Relaxed structures from a DFT study of these cases:
- an O vacancy with added 2 H near the interface of amorphous Al2O3 on amorphous InGaZn4O7
- an O vacancy near the interface of amorphous Al2O3 on amorphous InGaZn4O7

They can include metastable forms and reference structures, such as a clean host or a free molecule. Learned potentials proposed many of the starting structures, and made any amorphous part.

A periodic cell (Al52Ga11H2In11O154Zn44, charge +2), relaxed in r2SCAN:
274
Lattice="11 0 0 0 11 0 0 0 25.5228" pbc="T T T"
Al 3.625 1.337 0.016
Zn 3.559 4.361 0.036
Zn 0.569 1.336 0.157
O 5.506 3.874 0.163
O 8.575 7.75 0.195
Zn 2.335 6.888 0.266
Al 10.697 4.58 0.352
Zn 10.544 7.883 0.444
Zn 5.1 8.628 0.386
Ga 6.661 0.496 0.492
O 7.017 9.726 0.593
In 7.572 5.828 0.667
O 3.208 8.798 0.77
Zn 8.613 2.328 1.391
O 2.997 5.579 1.442
O 6.011 7.198 1.467
O 3.937 1.864 1.681
O 10.426 1.576 1.805
O 6.872 1.361 2.102
O 7.744 3.993 2.061
In 7.748 8.458 2.133
In 5.683 3.189 2.225
O 10.848 4.471 2.155
O 0.842 7.597 2.152
Zn 4.454 6.502 2.391
Zn 1.358 5.71 2.568
O 8.693 6.612 2.602
Zn 2.355 8.875 2.569
Zn 10.654 10.899 2.712
Ga 3.042 0.952 3.017
O 9.524 9.369 2.999
O 1.642 10.672 2.997
Zn 0.329 2.771 3.167
O 4.829 4.854 3.353
Zn 10.451 7.668 3.544
In 8.946 4.811 3.628
O 3.768 7.895 3.626
O 6.949 9.591 3.684
Zn 6.259 0.565 3.782
O 2.148 2.397 3.83
O 4.341 10.928 3.822
O 5.417 2.446 4.271
Zn 5.266 8.9 4.412
O 1.943 5.451 4.473
Ga 8.65 10.051 4.63
O 10.198 3.366 4.731
In 3.408 3.82 4.695
O 10.268 0.21 4.774
Zn 5.767 5.686 4.809
O 0.897 8.433 4.919
Zn 1.053 10.398 4.977
O 9.904 6.333 5.073
Zn 2.555 7.312 5.053
O 7.553 4.934 5.261
O 7.66 0.51 5.35
O 6.34 7.317 5.567
Zn 4.212 0.386 5.705
In 0.359 4.841 5.772
Zn 9.436 1.638 5.897
Ga 8.127 6.846 5.923
O 8.865 8.694 5.89
In 6.452 3.079 5.967
O 2.341 0.165 6.219
O 4.768 4.5 6.152
O 5.122 9.698 6.195
In 10.734 8.038 6.631
O 1.801 3.538 6.67
O 3.194 7.717 6.838
Zn 6.657 10.753 6.856
O 5.348 1.431 6.952
Zn 1.44 1.612 7.047
O 8.151 2.612 7.109
Zn 5.233 8.052 7.172
O 0.52 6.209 7.415
Zn 2.624 9.546 7.418
O 10.614 1.468 7.642
O 8.65 6.838 7.762
O 0.672 9.398 7.851
Zn 4.655 5.128 7.955
Zn 2.26 6.787 8.24
Zn 4.15 1.198 8.474
Ga 1.951 3.779 8.545
O 6.866 9.744 8.493
Zn 7.065 2.252 8.634
Zn 9.732 2.892 8.634
O 5.553 6.774 8.565
O 3.791 10.249 8.838
Zn 10.949 10.914 8.815
O 2.505 2.065 8.943
O 5.939 3.964 8.867
Zn 10.168 5.74 8.899
Zn 7.217 5.643 9.008
O 3.052 5.133 9.063
In 8.415 8.488 9.116
O 0.333 4.051 9.358
O 8.716 4.466 9.362
O 5.696 1.441 9.771
Zn 5.583 10.357 9.784
O 2.423 7.645 9.93
O 9.32 10.213 9.887
O 8.506 2.038 10.147
O 10.352 7.216 10.17
O 1.095 0.076 10.436
O 7.481 7.17 10.446
Zn 5.503 7.352 10.441
Ga 5.359 3.163 10.485
In 2.701 9.621 10.592
Ga 8.257 0.408 10.942
Ga 0.985 7.277 11.021
In 2.318 1.707 11.223
Ga 8.434 3.707 11.165
Zn 3.339 5.29 11.17
O 3.744 3.364 11.299
Zn 0.364 4.398 11.337
O 4.739 8.868 11.415
O 3.795 0.228 11.5
O 6.655 3.933 11.523
Zn 10.668 10.032 11.481
Zn 8.922 6.96 11.75
O 6.726 10.624 11.732
O 9.599 5.026 11.836
O 4.943 6.125 11.913
O 0.571 2.63 12.036
O 1.61 5.796 12.029
O 1.126 8.829 11.984
O 9.44 0.301 12.371
Al 5.021 10.358 12.386
O 9.416 8.628 12.658
Zn 6.479 5.333 12.851
O 8.531 2.772 12.963
Ga 10.142 1.897 13.06
Zn 4.801 7.592 13.178
Zn 8.009 9.752 13.215
O 2.948 1.821 13.433
H 5.867 1.751 13.544
O 8.018 6.285 13.642
Zn 0.048 8.558 13.709
H 3.094 0.942 13.804
Zn 9.688 5.344 13.812
Zn 4.364 3.14 13.916
O 3.007 7.562 13.86
Zn 1.419 2.91 14.113
Al 2.042 6.081 14.074
O 6.336 8.358 14.114
O 4.357 10.041 14.067
Ga 7.147 2.495 14.17
O 2.78 4.444 14.171
O 0.302 6.711 14.312
O 0.18 1.336 14.395
O 6.199 4.136 14.418
O 10.66 3.915 14.469
O 1.262 9.769 14.647
O 7.208 10.653 14.68
Al 2.89 9.086 14.765
Al 7.618 7.419 14.984
Al 5.739 9.802 15.304
Al 0.373 0.053 15.503
O 7.86 1.928 15.804
O 9.091 7.91 15.82
O 4.258 2.88 15.882
Al 8.138 0.213 16.038
Al 6.102 4.93 16.043
O 1.979 6.004 16.035
O 9.739 10.481 15.956
Al 3.044 4.269 16.103
O 4.437 5.493 16.094
Al 0.356 6.735 16.132
Al 10.815 3.853 16.192
O 6.824 6.51 16.221
O 1.506 3.23 16.264
O 3.273 8.796 16.416
O 5.299 0.13 16.568
O 10.242 5.507 16.73
O 6.398 8.928 16.718
O 0.998 0.514 16.995
O 7.517 4.255 16.967
O 0.454 8.289 16.999
Al 9.817 9.009 16.959
Al 4.789 1.741 17.078
O 9.875 2.933 17.283
Al 7.99 2.595 17.523
Al 3.552 6.239 17.503
Al 1.642 1.977 17.557
Al 8.691 5.399 17.65
Al 2.094 8.752 17.706
O 7.734 0.02 17.762
Al 6.443 7.482 17.817
O 3.296 1.532 18.012
O 3.106 4.555 17.957
Al 6.086 10.242 17.999
O 6.124 2.444 18.093
O 5.076 6.494 18.442
O 2.505 7.242 18.521
O 7.811 6.613 18.589
O 9.527 9.433 18.663
O 2.269 10.037 18.865
O 1.091 2.895 18.958
O 8.775 1.912 19.092
Al 10.21 3.063 19.146
O 5.964 8.807 19.085
Al 8.954 0.141 19.249
O 9.202 4.579 19.179
O 5.144 0.165 19.343
Al 3.372 0.342 19.303
Al 2.519 4.109 19.552
Al 5.753 3.077 19.694
O 1.152 5.306 20.015
O 6.479 4.663 20.068
Al 5.223 5.902 20.102
Al 10.027 8.493 20.068
O 3.971 3.061 20.155
Al 8.176 5.626 20.204
O 0.753 8.394 20.152
O 10.698 0.264 20.263
Al 2.04 6.979 20.272
Al 1.205 10.133 20.421
O 9.362 6.982 20.492
O 3.584 5.56 20.611
Al 5.054 8.619 20.584
O 7.79 10.778 20.567
O 2.467 0.41 20.821
Al 6.15 0.324 20.892
O 10.535 3.047 20.974
O 3.323 8.316 20.956
O 5.984 2.062 21.134
O 5.881 7.136 21.199
Al 0.544 4.429 21.406
Al 10.768 1.437 21.678
O 9.549 9.179 21.656
O 5.314 9.962 21.668
Al 4.365 2.594 21.867
O 2.145 3.809 22.02
O 8.351 5.566 22.061
O 1.83 6.63 22.112
Al 9.038 7.309 22.208
Al 8.437 10.476 22.238
O 0.968 10.059 22.38
O 9.255 1.125 22.529
Al 3.279 5.331 22.487
Al 2.37 0.31 22.599
Al 2.968 8.062 22.725
O 4.005 1.127 22.782
O 4.724 4.076 22.816
O 1.091 1.613 22.946
O 6.852 0.316 22.988
O 10.775 4.847 22.967
O 7.638 7.946 23.02
O 4.212 6.826 23.149
Al 5.981 7.218 23.096
O 10.432 7.496 23.311
O 7.558 3.384 23.409
Al 8.958 4.589 23.357
Al 10.633 9.309 23.393
Al 5.083 10.542 23.393
Al 7.912 1.663 23.538
O 3.273 9.832 23.49
Al 0.813 6.359 23.646
Al 1.647 3.267 23.745
O 8.982 9.947 23.913
Al 6.046 4.222 24.004
O 2.295 5.099 24.09
O 5.764 8.86 24.113
O 6.527 5.886 24.24
O 1.935 7.862 24.205
Al 7.719 8.886 24.568
O 3.023 2.723 24.729
Al 2.128 9.552 25.006
O 5.058 0.395 25.091
O 0.407 3.17 25.096
O 9.083 4.735 25.145
O 0.308 9.528 25.117
O 8.03 1.473 25.266
O 0.376 6.142 25.445
O 2.186 0.304 25.503

A periodic cell (Al52Ga11H2In11O154Zn44, charge +2), relaxed in r2SCAN:
274
Lattice="11 0 0 0 11 0 0 0 25.5228" pbc="T T T"
Al 3.618 1.338 0.022
Zn 3.559 4.374 0.041
Zn 0.555 1.328 0.173
O 5.509 3.884 0.163
O 8.563 7.746 0.181
Zn 2.291 6.917 0.319
Al 10.683 4.578 0.362
Zn 10.525 7.888 0.449
Zn 5.093 8.628 0.375
Ga 6.651 0.49 0.49
O 7 9.718 0.582
In 7.561 5.82 0.657
O 3.207 8.813 0.777
Zn 8.609 2.316 1.391
O 2.995 5.584 1.448
O 6.009 7.194 1.449
O 3.943 1.861 1.684
O 10.419 1.571 1.814
O 6.873 1.357 2.097
O 7.748 3.988 2.059
O 0.86 7.599 2.128
In 7.745 8.454 2.123
In 5.689 3.186 2.226
O 10.845 4.476 2.163
Zn 4.459 6.505 2.388
Zn 1.359 5.708 2.579
O 8.698 6.613 2.59
Zn 2.37 8.879 2.59
Zn 10.677 10.896 2.726
Ga 3.047 0.951 3.024
O 9.53 9.369 2.971
O 1.654 10.671 3.008
Zn 0.33 2.768 3.164
O 4.853 4.859 3.346
Zn 10.464 7.678 3.531
In 8.946 4.816 3.625
O 3.786 7.895 3.628
O 6.954 9.591 3.672
Zn 6.276 0.563 3.784
O 2.153 2.405 3.823
O 4.357 10.934 3.815
O 5.432 2.446 4.281
Zn 5.275 8.906 4.426
O 1.962 5.463 4.465
Ga 8.659 10.051 4.609
O 10.197 3.363 4.724
In 3.423 3.831 4.675
O 10.289 0.194 4.771
Zn 5.778 5.708 4.81
O 0.912 8.406 4.893
Zn 1.071 10.366 5.01
O 9.92 6.33 5.064
Zn 2.589 7.32 5.077
O 7.566 4.949 5.271
O 7.673 0.499 5.351
O 6.353 7.336 5.577
Zn 4.261 0.439 5.692
In 0.366 4.846 5.743
O 8.886 8.69 5.842
Zn 9.448 1.629 5.884
Ga 8.136 6.867 5.929
In 6.479 3.095 5.974
O 4.785 4.503 6.126
O 2.389 0.182 6.196
O 5.121 9.731 6.189
O 1.829 3.561 6.619
In 10.731 7.999 6.614
O 3.263 7.718 6.848
Zn 6.679 10.749 6.886
O 5.408 1.445 6.973
Zn 1.484 1.642 6.97
O 8.164 2.588 7.121
Zn 5.318 8.133 7.233
O 0.555 6.176 7.42
Zn 2.73 9.574 7.424
O 10.672 1.493 7.588
O 0.769 9.346 7.745
O 8.73 6.909 7.754
Zn 4.699 5.154 7.909
Zn 2.265 6.857 8.235
Zn 4.228 1.116 8.492
Ga 1.966 3.839 8.472
O 5.632 6.751 8.532
O 6.787 9.698 8.499
Zn 7.041 2.178 8.635
Zn 9.738 2.905 8.577
Zn 0.026 10.863 8.665
O 5.963 3.953 8.824
O 2.606 2.145 8.871
Zn 10.209 5.758 8.907
O 3.834 10.259 8.888
O 3.093 5.16 9.011
Zn 7.266 5.648 8.991
In 8.389 8.546 9.147
O 8.763 4.503 9.335
O 0.39 4.015 9.385
O 9.498 10.2 9.765
O 5.657 1.457 9.852
O 2.467 7.584 9.986
O 8.563 2.078 10.062
Zn 5.715 10.337 10.13
O 10.398 7.194 10.213
O 1.194 0.014 10.258
Ga 5.37 3.209 10.443
Zn 5.543 7.377 10.381
O 7.524 7.148 10.454
In 2.837 9.603 10.656
Ga 8.548 0.442 10.889
In 2.2 1.741 10.938
Zn 3.347 5.495 11.006
Ga 8.45 3.688 11.13
Ga 1.004 7.316 11.065
Zn 0.422 4.418 11.348
O 4.774 8.902 11.251
O 3.78 3.455 11.361
Zn 10.808 10.08 11.438
O 6.671 3.975 11.49
O 7.118 10.53 11.472
Zn 8.987 6.981 11.745
O 3.532 0.339 11.752
O 9.63 4.974 11.835
O 4.933 6.173 11.928
O 1.182 8.861 12.03
O 0.803 2.704 12.147
O 1.646 5.826 12.053
O 9.793 0.489 12.233
O 9.395 8.675 12.661
Zn 6.52 5.422 12.78
O 8.486 2.684 12.912
Zn 4.757 7.881 12.971
Zn 7.753 9.626 13.044
Ga 10.236 2.042 13.174
Al 4.151 0.495 13.338
Zn 4.279 3.686 13.307
H 5.899 1.445 13.463
O 8.034 6.269 13.637
Zn 10.994 8.603 13.711
Zn 9.703 5.3 13.796
O 3.039 7.547 13.863
O 3.487 1.934 13.966
Al 2.006 6.106 14.007
Ga 7.095 2.433 14.098
Zn 1.657 2.717 14.11
O 6.331 8.36 14.093
O 2.728 4.466 14.184
O 6.075 4.058 14.298
O 0.244 6.688 14.251
O 4.218 10.042 14.347
O 0.375 1.244 14.351
O 10.547 3.721 14.383
O 7.234 10.618 14.653
O 1.257 9.623 14.816
Al 2.869 8.919 14.945
Al 7.616 7.41 14.962
H 4.033 2.398 15.228
Al 5.793 9.78 15.293
Al 0.408 0.011 15.534
O 7.813 1.915 15.755
O 9.095 7.871 15.824
O 9.753 10.468 15.947
Al 8.156 0.209 15.991
Al 6.041 4.903 15.953
O 4.401 5.527 16.035
O 1.892 6.005 15.986
O 4.301 2.912 16.07
Al 10.781 3.765 16.108
Al 2.976 4.366 16.116
Al 0.254 6.717 16.079
O 1.506 3.215 16.224
O 6.81 6.473 16.176
O 5.307 0.129 16.593
O 10.166 5.423 16.592
O 3.231 8.41 16.575
O 6.408 8.91 16.713
O 7.455 4.211 16.891
O 0.973 0.517 17.035
Al 9.783 8.998 16.963
O 0.38 8.208 17.065
O 9.857 2.873 17.237
Al 4.822 1.69 17.255
Al 3.52 6.409 17.41
Al 7.973 2.568 17.502
Al 1.627 1.986 17.558
Al 8.624 5.373 17.561
O 7.743 0.037 17.727
Al 6.427 7.465 17.798
Al 1.98 8.641 17.833
O 3.077 4.654 17.917
O 3.262 1.509 18.047
Al 6.112 10.231 18.002
O 6.156 2.441 18.168
O 5.038 6.529 18.415
O 7.798 6.597 18.536
O 2.436 7.16 18.611
O 9.496 9.444 18.659
O 1.076 2.942 18.921
O 2.246 10.005 18.868
O 8.772 1.918 19.087
Al 10.2 3.069 19.117
O 9.176 4.573 19.099
O 5.963 8.81 19.086
Al 8.95 0.154 19.244
O 5.13 0.181 19.317
Al 3.344 0.3 19.318
Al 2.514 4.173 19.5
Al 5.752 3.116 19.74
O 3.955 3.108 20.122
O 6.469 4.705 20.059
O 1.132 5.286 20.063
Al 5.191 5.93 20.076
O 0.727 8.392 20.149
Al 9.999 8.501 20.057
Al 8.177 5.622 20.16
O 10.681 0.256 20.262
Al 2.02 6.949 20.33
Al 1.178 10.123 20.445
O 9.319 6.995 20.459
O 3.567 5.574 20.628
Al 5.035 8.631 20.586
O 7.766 10.796 20.552
O 2.441 0.401 20.825
Al 6.13 0.352 20.895
O 10.528 3.03 20.952
O 3.304 8.325 20.977
O 5.926 2.08 21.158
O 5.855 7.149 21.192
Al 0.565 4.367 21.429
O 9.526 9.178 21.646
O 5.279 9.991 21.649
Al 10.746 1.428 21.677
Al 4.266 2.626 21.861
O 2.181 3.763 22.049
O 8.38 5.541 22.03
O 1.826 6.627 22.141
Al 9.027 7.293 22.19
Al 8.416 10.474 22.227
O 0.943 10.058 22.381
O 9.233 1.121 22.519
Al 3.282 5.332 22.51
Al 2.343 0.312 22.611
Al 2.964 8.063 22.749
O 3.963 1.142 22.782
O 4.713 4.085 22.818
O 6.832 0.318 22.971
O 1.06 1.613 22.954
O 10.791 4.804 22.98
O 7.63 7.931 23.008
Al 5.971 7.213 23.088
O 4.206 6.827 23.163
Al 8.959 4.576 23.35
O 10.426 7.482 23.289
O 7.552 3.38 23.4
Al 10.612 9.299 23.393
Al 5.061 10.554 23.386
Al 7.894 1.659 23.535
O 3.255 9.835 23.495
Al 0.808 6.349 23.662
Al 1.635 3.267 23.776
O 8.961 9.942 23.901
Al 6.04 4.216 23.997
O 2.282 5.094 24.101
O 5.754 8.864 24.092
O 6.531 5.879 24.219
O 1.926 7.86 24.224
Al 7.702 8.877 24.556
O 3.017 2.729 24.748
Al 2.114 9.554 25.016
O 5.05 0.401 25.081
O 0.4 3.164 25.123
O 9.075 4.727 25.138
O 0.29 9.528 25.112
O 8.02 1.466 25.261
O 0.353 6.142 25.447
O 2.174 0.307 25.503

A periodic cell (Al52Ga11H2In11O154Zn44, charge +3, net moment 1 μB), relaxed in r2SCAN:
274
Lattice="11 0 0 0 11 0 0 0 25.5228" pbc="T T T"
Al 3.62 1.358 0.01
Zn 3.557 4.397 0.036
Zn 0.549 1.333 0.186
O 5.512 3.921 0.153
O 8.55 7.765 0.175
Zn 2.267 6.953 0.34
Al 10.683 4.588 0.352
Zn 10.51 7.904 0.422
Zn 5.086 8.642 0.38
Ga 6.641 0.505 0.48
O 6.988 9.732 0.591
In 7.551 5.837 0.656
O 3.199 8.835 0.77
Zn 8.601 2.333 1.369
O 2.995 5.601 1.441
O 6.007 7.213 1.451
O 3.94 1.896 1.665
O 10.403 1.577 1.812
O 7.733 4.002 2.041
O 6.865 1.379 2.083
O 0.863 7.615 2.095
In 7.733 8.47 2.144
In 5.677 3.207 2.222
O 10.845 4.487 2.152
Zn 4.459 6.512 2.389
Zn 1.362 5.716 2.576
O 8.708 6.628 2.572
Zn 2.355 8.902 2.59
Zn 10.64 10.917 2.76
Ga 3.038 0.977 2.993
O 9.511 9.369 3.033
O 1.641 10.703 2.987
Zn 0.332 2.782 3.155
O 4.857 4.872 3.363
Zn 10.478 7.683 3.495
In 8.956 4.823 3.585
O 3.776 7.911 3.614
O 6.952 9.591 3.723
Zn 6.306 0.563 3.757
O 2.153 2.421 3.824
O 4.363 10.951 3.766
O 5.406 2.43 4.296
Zn 5.202 8.996 4.4
O 1.953 5.489 4.462
O 10.19 3.383 4.715
In 3.415 3.862 4.691
Ga 8.666 10.035 4.689
O 10.29 0.191 4.805
Zn 5.768 5.761 4.819
O 0.961 8.456 4.845
Zn 1.116 10.421 4.989
O 9.932 6.4 5.063
Zn 2.611 7.321 5.081
O 7.572 4.98 5.223
O 7.666 0.512 5.368
Zn 4.263 0.594 5.613
O 6.386 7.384 5.573
In 0.355 4.875 5.742
Zn 9.435 1.674 5.859
In 6.501 3.139 5.927
Ga 8.163 6.845 5.906
O 8.893 8.729 6.027
O 4.806 4.53 6.147
O 2.416 0.258 6.189
O 4.956 9.787 6.192
O 1.857 3.613 6.619
In 10.836 8.046 6.571
Zn 6.577 10.785 6.829
Zn 1.457 1.709 6.909
O 3.293 7.698 6.855
O 5.412 1.504 7.001
O 8.151 2.649 7.128
Zn 5.324 8.119 7.161
O 0.589 6.213 7.44
Zn 2.894 9.63 7.355
O 10.658 1.518 7.545
O 8.632 6.734 7.751
O 0.916 9.319 7.764
Zn 4.67 5.127 7.947
Zn 2.299 6.952 8.308
O 6.617 9.654 8.399
Zn 4.207 1.198 8.492
Ga 1.969 3.912 8.46
O 5.625 6.747 8.504
Zn 0.009 10.841 8.511
Zn 6.976 2.214 8.606
Zn 9.707 2.897 8.566
O 2.616 2.221 8.896
O 5.933 3.963 8.935
Zn 7.285 5.58 8.93
Zn 10.216 5.754 8.85
In 8.245 8.511 8.875
O 3.812 10.345 9.003
O 3.084 5.203 9.11
O 0.402 3.97 9.407
O 8.8 4.484 9.425
O 9.426 10.095 9.556
O 5.639 1.439 9.895
O 8.528 2.038 10.048
Zn 5.636 10.319 10.039
O 2.654 7.706 10.055
O 0.996 0.081 10.194
O 10.58 7.056 10.257
Zn 5.588 7.213 10.344
O 7.544 7.192 10.376
Ga 5.402 3.156 10.566
Ga 8.462 0.329 10.687
In 2.637 9.779 10.674
In 2.002 1.833 10.86
Zn 3.428 5.319 11.125
Ga 1.192 7.262 11.077
Ga 8.449 3.671 11.166
Zn 10.634 9.784 11.193
Zn 0.312 4.54 11.285
O 7.105 10.346 11.325
O 3.861 3.415 11.568
O 6.687 4.014 11.57
Zn 9.023 6.988 11.603
O 4.555 9.528 11.726
O 9.57 5.024 11.937
O 4.959 6.329 11.915
O 1.12 8.84 11.997
O 9.67 0.202 12.094
O 0.623 2.783 12.146
O 1.716 5.76 12.105
O 2.848 0.526 12.172
O 9.379 8.585 12.665
O 8.568 2.562 12.832
Zn 6.51 5.474 12.812
Ga 10.207 1.717 12.863
Al 4.295 10.914 12.855
Zn 4.75 7.959 13.005
Zn 7.776 9.661 13.015
O 5.253 1.372 13.25
Zn 4.612 3.281 13.519
H 6.092 1.151 13.699
O 7.947 6.323 13.722
Zn 10.998 8.59 13.68
Zn 9.731 5.601 13.813
O 3.041 7.522 13.874
Zn 1.413 2.867 14.015
Al 2.091 6.035 13.99
O 2.751 4.268 14.141
O 6.33 8.458 14.094
O 0.238 1.358 14.324
O 0.326 6.65 14.323
O 6.369 4.048 14.435
O 4.166 10.026 14.409
Ga 8.086 3.194 14.509
O 7.165 10.76 14.592
O 9.845 3.897 14.733
O 1.225 9.649 14.759
Al 2.838 8.923 14.946
Al 7.56 7.49 15.012
Al 5.768 9.845 15.301
H 3.602 1.823 15.364
Al 0.362 0.032 15.46
O 4.073 2.583 15.742
O 7.94 1.963 15.863
O 9.074 7.841 15.858
O 9.718 10.46 15.893
Al 8.127 0.237 15.974
Al 6.164 4.945 16.017
O 2.023 5.945 15.956
Al 2.945 4.24 16.07
O 4.449 5.24 16.051
O 1.372 3.232 16.165
O 6.66 6.585 16.187
Al 0.407 6.712 16.157
Al 10.681 3.843 16.269
O 5.304 0.138 16.607
O 3.223 8.392 16.558
O 6.515 8.995 16.7
O 10.336 5.509 16.849
O 0.985 0.539 16.933
O 7.64 4.301 16.883
Al 9.796 8.999 16.942
O 0.425 8.251 17.038
Al 4.801 1.692 17.209
O 9.887 2.867 17.402
Al 3.504 6.28 17.393
Al 1.555 1.996 17.562
Al 8.001 2.589 17.591
O 7.744 0.129 17.737
Al 8.738 5.456 17.7
Al 6.388 7.511 17.791
O 3.035 4.528 17.886
Al 2.023 8.636 17.851
O 3.234 1.551 17.995
O 6.088 2.595 18.045
Al 6.131 10.281 18.014
O 5.015 6.496 18.374
O 7.761 6.637 18.553
O 2.412 7.094 18.565
O 9.488 9.466 18.632
O 2.284 10.035 18.841
O 1.06 2.916 18.96
O 5.856 8.836 19.033
O 8.689 1.963 19.201
Al 10.172 3.078 19.232
O 9.163 4.601 19.214
Al 8.94 0.181 19.263
O 5.154 0.277 19.294
Al 3.357 0.36 19.304
Al 2.487 4.133 19.519
Al 5.725 3.132 19.71
O 1.109 5.273 20.05
Al 9.992 8.525 20.041
O 3.94 3.085 20.116
O 6.441 4.718 20.051
Al 5.166 5.943 20.058
O 0.728 8.41 20.081
O 10.677 0.287 20.228
Al 8.121 5.659 20.222
Al 2.004 6.932 20.307
Al 1.185 10.142 20.417
O 9.294 7.029 20.461
O 7.746 10.759 20.539
O 3.546 5.566 20.597
Al 4.998 8.645 20.572
O 2.436 0.428 20.801
Al 6.137 0.379 20.921
O 3.273 8.322 20.946
O 10.532 3.034 21.016
O 5.947 2.115 21.132
O 5.849 7.17 21.151
Al 0.557 4.397 21.453
O 9.547 9.205 21.636
O 5.246 10.009 21.62
Al 10.756 1.414 21.7
Al 4.29 2.638 21.859
O 2.171 3.78 22.039
O 8.353 5.588 22.057
O 1.806 6.632 22.121
Al 9.027 7.332 22.196
Al 8.4 10.463 22.224
O 0.934 10.086 22.342
O 9.222 1.111 22.501
Al 3.274 5.34 22.503
Al 2.349 0.327 22.592
Al 2.945 8.071 22.731
O 3.976 1.148 22.754
O 4.717 4.107 22.798
O 6.815 0.336 22.927
O 1.073 1.617 22.957
O 10.77 4.846 22.982
O 7.613 7.989 22.974
O 4.201 6.844 23.12
Al 5.965 7.239 23.073
O 10.424 7.513 23.291
O 7.548 3.398 23.385
Al 8.948 4.601 23.358
Al 10.611 9.329 23.383
Al 5.046 10.56 23.375
Al 7.888 1.673 23.513
O 3.241 9.849 23.471
Al 0.804 6.369 23.663
Al 1.647 3.272 23.776
O 8.951 9.957 23.898
Al 6.039 4.245 23.989
O 2.279 5.108 24.088
O 5.74 8.883 24.087
O 6.529 5.912 24.201
O 1.925 7.871 24.213
Al 7.692 8.896 24.56
O 3.045 2.749 24.719
Al 2.115 9.573 25.009
O 5.046 0.415 25.062
O 0.409 3.174 25.116
O 9.068 4.737 25.141
O 0.292 9.553 25.091
O 8.004 1.476 25.237
O 0.346 6.156 25.438
O 2.179 0.328 25.491
